Relaxed structures from a DFT study of F at the coincidence interface of Cu(111) with Ta-terminated WC-type TaN(0001)

They can include metastable forms and reference structures, such as a clean host or a free molecule. Learned potentials proposed many of the starting structures, and made any amorphous part.

A slab (Cu84FN27Ta36), relaxed in r2SCAN with the first 30 atoms held:
148
Lattice="7.5849 4.3791 0 -7.5849 4.3791 0 0 0 36.35" pbc="T T F"
N 2.486 1.462 13.709
N -0.051 2.927 13.709
N 5.006 2.927 13.709
N -2.579 4.377 13.709
N 2.478 4.377 13.709
N 7.534 4.377 13.709
N -0.042 5.842 13.709
N 5.014 5.842 13.709
N 2.478 7.306 13.709
Ta -0.865 1.463 15.178
Ta -3.431 2.9 15.178
Ta 1.625 2.899 15.178
Ta -5.961 4.404 15.178
Ta -0.904 4.404 15.178
Ta 4.153 4.404 15.178
Ta -3.393 5.842 15.178
Ta 1.663 5.842 15.178
Ta -0.903 7.279 15.178
Cu -1.906 1.466 17.493
Cu 0.795 1.462 17.453
Cu -5.442 3.501 17.493
Cu -0.385 3.501 17.493
Cu 4.671 3.501 17.493
Cu -2.908 3.8 17.493
Cu 2.148 3.8 17.493
Cu -4.435 5.845 17.493
Cu -1.733 5.841 17.453
Cu 0.622 5.845 17.493
Cu 3.323 5.841 17.453
Cu -0.38 8.179 17.493
Ta -0.89 1.462 6.5
Ta -3.419 2.922 6.5
Ta 1.638 2.922 6.5
Ta -5.947 4.382 6.5
Ta -0.89 4.382 6.5
Ta 4.166 4.382 6.5
Ta -3.419 5.841 6.5
Ta 1.638 5.842 6.5
Ta -0.89 7.301 6.5
N 2.481 1.462 7.971
N -0.048 2.922 7.971
N 5.009 2.922 7.971
N -2.576 4.382 7.971
N 2.48 4.382 7.971
N 7.537 4.382 7.971
N -0.048 5.842 7.971
N 5.009 5.842 7.971
N 2.481 7.301 7.971
Ta -0.89 1.462 9.386
Ta -3.419 2.922 9.386
Ta 1.638 2.922 9.386
Ta -5.947 4.382 9.386
Ta -0.89 4.382 9.386
Ta 4.166 4.382 9.386
Ta -3.419 5.841 9.386
Ta 1.638 5.841 9.386
Ta -0.89 7.301 9.386
N 2.481 1.462 10.837
N -0.048 2.922 10.837
N 5.009 2.922 10.837
N -2.576 4.382 10.837
N 2.481 4.382 10.837
N 7.537 4.381 10.837
N -0.047 5.842 10.837
N 5.009 5.841 10.837
N 2.481 7.301 10.837
Ta -0.891 1.462 12.284
Ta -3.418 2.922 12.284
Ta 1.638 2.922 12.284
Ta -5.947 4.381 12.284
Ta -0.89 4.381 12.284
Ta 4.166 4.381 12.284
Ta -3.419 5.841 12.284
Ta 1.638 5.841 12.284
Ta -0.89 7.301 12.284
Cu -0.483 0.771 19.57
Cu -4.221 2.916 19.572
Cu -1.732 2.923 19.563
Cu 0.835 2.916 19.571
Cu 3.323 2.923 19.563
Cu -5.55 5.082 19.573
Cu -0.493 5.082 19.571
Cu 2.046 5.15 19.57
Cu 4.563 5.081 19.571
Cu -3.011 5.15 19.572
Cu -1.693 7.296 19.57
Cu 0.795 7.302 19.564
Cu -2.991 2.187 21.638
Cu -0.465 2.2 21.637
Cu 2.065 2.188 21.639
Cu -6.799 4.381 21.638
Cu -4.262 4.384 21.634
Cu -1.741 4.38 21.638
Cu 0.795 4.384 21.631
Cu 3.315 4.382 21.638
Cu 5.851 4.384 21.631
Cu -2.994 6.581 21.637
Cu -0.465 6.566 21.636
Cu 2.062 6.579 21.637
Cu -1.728 1.462 23.701
Cu 0.797 1.463 23.7
Cu -5.525 3.655 23.703
Cu -2.998 3.653 23.703
Cu -0.467 3.654 23.703
Cu 2.059 3.656 23.702
Cu 4.587 3.657 23.702
Cu -4.26 5.843 23.703
Cu -1.734 5.842 23.7
Cu 0.794 5.842 23.701
Cu 3.324 5.845 23.699
Cu -0.472 8.03 23.702
Cu -0.461 0.731 25.766
Cu -4.26 2.929 25.771
Cu -1.73 2.924 25.764
Cu 0.804 2.922 25.767
Cu 3.325 2.926 25.764
Cu -5.521 5.113 25.771
Cu -2.998 5.113 25.771
Cu -0.474 5.11 25.767
Cu 2.06 5.123 25.766
Cu 4.59 5.124 25.766
Cu -1.739 7.301 25.767
Cu 0.796 7.303 25.764
Cu -2.994 2.211 27.84
Cu -0.461 2.194 27.807
Cu 2.075 2.19 27.84
Cu -6.774 4.38 27.84
Cu -1.742 4.38 27.84
Cu 0.798 4.387 27.807
Cu 3.327 4.391 27.807
Cu 5.856 4.387 27.807
Cu -3.005 6.568 27.84
Cu -0.47 6.574 27.807
Cu 2.064 6.59 27.84
Cu -4.258 4.387 27.856
Cu 0.769 1.484 29.844
Cu 3.327 5.812 29.844
Cu -1.701 5.863 29.843
Cu -1.725 1.456 29.855
Cu -5.569 3.629 29.916
Cu -2.947 3.628 29.916
Cu -0.454 3.657 29.854
Cu 2.055 3.667 29.854
Cu 4.597 3.667 29.854
Cu 0.792 5.835 29.854
Cu -4.26 5.902 29.917
Cu -0.479 8.036 29.854
F -4.252 4.39 31.322
